Relaxed crystal structures

URh2Ge2 (P4/nmm), relaxed in r2SCAN:
{"group": "P4/nmm", "origin": 2, "cell": {"a": 4.232, "c": 9.935}, "sites": [["U", "2c", 0.25, 0.25, 0.256], ["Rh", "2a", 0.75, 0.25, 0], ["Rh", "2c", 0.25, 0.25, 0.6271], ["Ge", "2b", 0.75, 0.25, 0.5], ["Ge", "2c", 0.25, 0.25, 0.8687]]}

UIr2Si2 (P4/nmm), relaxed in PBE:
{"group": "P4/nmm", "origin": 2, "cell": {"a": 4.118, "c": 9.857}, "sites": [["U", "2c", 0.25, 0.25, 0.2555], ["Ir", "2a", 0.75, 0.25, 0], ["Ir", "2c", 0.25, 0.25, 0.6281], ["Si", "2b", 0.75, 0.25, 0.5], ["Si", "2c", 0.25, 0.25, 0.8673]]}

UIr2BeSi (P4/nmm), relaxed in r2SCAN:
{"group": "P4/nmm", "origin": 2, "cell": {"a": 4.057, "c": 9.608}, "sites": [["U", "2c", 0.25, 0.25, 0.2663], ["Ir", "2a", 0.75, 0.25, 0], ["Ir", "2c", 0.25, 0.25, 0.6171], ["Be", "2b", 0.75, 0.25, 0.5], ["Si", "2c", 0.25, 0.25, 0.8645]]}

UOsIrSi2 (P4/nmm), relaxed in r2SCAN:
{"group": "P4/nmm", "origin": 2, "cell": {"a": 4.119, "c": 9.792}, "sites": [["U", "2c", 0.25, 0.25, 0.2407], ["Os", "2a", 0.75, 0.25, 0], ["Ir", "2b", 0.75, 0.25, 0.5], ["Si", "2c", 0.25, 0.25, 0.6291], ["Si", "2c", 0.25, 0.25, 0.8762]]}

UOs2Si2 (I4/mmm), relaxed in r2SCAN:
{"group": "I4/mmm", "cell": {"a": 4.176, "c": 9.56}, "sites": [["U", "2a", 0, 0, 0], ["Os", "4d", 0, 0.5, 0.25], ["Si", "4e", 0, 0, 0.3721]]}

ThOsIrBeSi (P21/m), no spin, relaxed in r2SCAN:
{"group": "P2_1/m", "cell": {"a": 4.227, "b": 4.132, "c": 9.404, "beta": 88.93}, "sites": [["Th", "2e", 0.2517, 0.25, 0.2458], ["Os", "2e", 0.7498, 0.25, 0.5012], ["Ir", "2e", 0.1849, 0.25, 0.8934], ["Be", "2e", 0.6873, 0.25, -0.0001], ["Si", "2e", 0.2455, 0.25, 0.6311]]}

UOsIrSi2 (P4/nmm), relaxed in r2SCAN:
{"group": "P4/nmm", "origin": 2, "cell": {"a": 4.198, "c": 9.522}, "sites": [["U", "2c", 0.25, 0.25, 0.2465], ["Os", "2a", 0.75, 0.25, 0], ["Ir", "2c", 0.25, 0.25, 0.6258], ["Si", "2b", 0.75, 0.25, 0.5], ["Si", "2c", 0.25, 0.25, 0.8746]]}

UIr2Be2 (I4/mmm), relaxed in r2SCAN:
{"group": "I4/mmm", "cell": {"a": 4.064, "c": 8.87}, "sites": [["U", "2a", 0, 0, 0], ["Ir", "4d", 0, 0.5, 0.25], ["Be", "4e", 0, 0, 0.3693]]}

UOs2Be2 (I4/mmm), relaxed in r2SCAN:
{"group": "I4/mmm", "cell": {"a": 4.193, "c": 8.283}, "sites": [["U", "2a", 0, 0, 0], ["Os", "4d", 0, 0.5, 0.25], ["Be", "4e", 0, 0, 0.3598]]}

UOsIrBe2 (P4/nmm), relaxed in r2SCAN:
{"group": "P4/nmm", "origin": 2, "cell": {"a": 4.101, "c": 8.627}, "sites": [["U", "2c", 0.25, 0.25, 0.2413], ["Os", "2a", 0.75, 0.25, 0], ["Ir", "2b", 0.75, 0.25, 0.5], ["Be", "2c", 0.25, 0.25, 0.617], ["Be", "2c", 0.25, 0.25, 0.8784]]}

UOs2BeSi (P4/nmm), relaxed in r2SCAN:
{"group": "P4/nmm", "origin": 2, "cell": {"a": 4.134, "c": 9.089}, "sites": [["U", "2c", 0.25, 0.25, 0.2689], ["Os", "2a", 0.75, 0.25, 0], ["Os", "2b", 0.75, 0.25, 0.5], ["Be", "2c", 0.25, 0.25, 0.615], ["Si", "2c", 0.25, 0.25, 0.8686]]}

UIr2BeSi (P4/nmm), relaxed in r2SCAN:
{"group": "P4/nmm", "origin": 2, "cell": {"a": 4.058, "c": 9.49}, "sites": [["U", "2c", 0.25, 0.25, 0.2673], ["Ir", "2a", 0.75, 0.25, 0], ["Ir", "2b", 0.75, 0.25, 0.5], ["Be", "2c", 0.25, 0.25, 0.6131], ["Si", "2c", 0.25, 0.25, 0.8624]]}
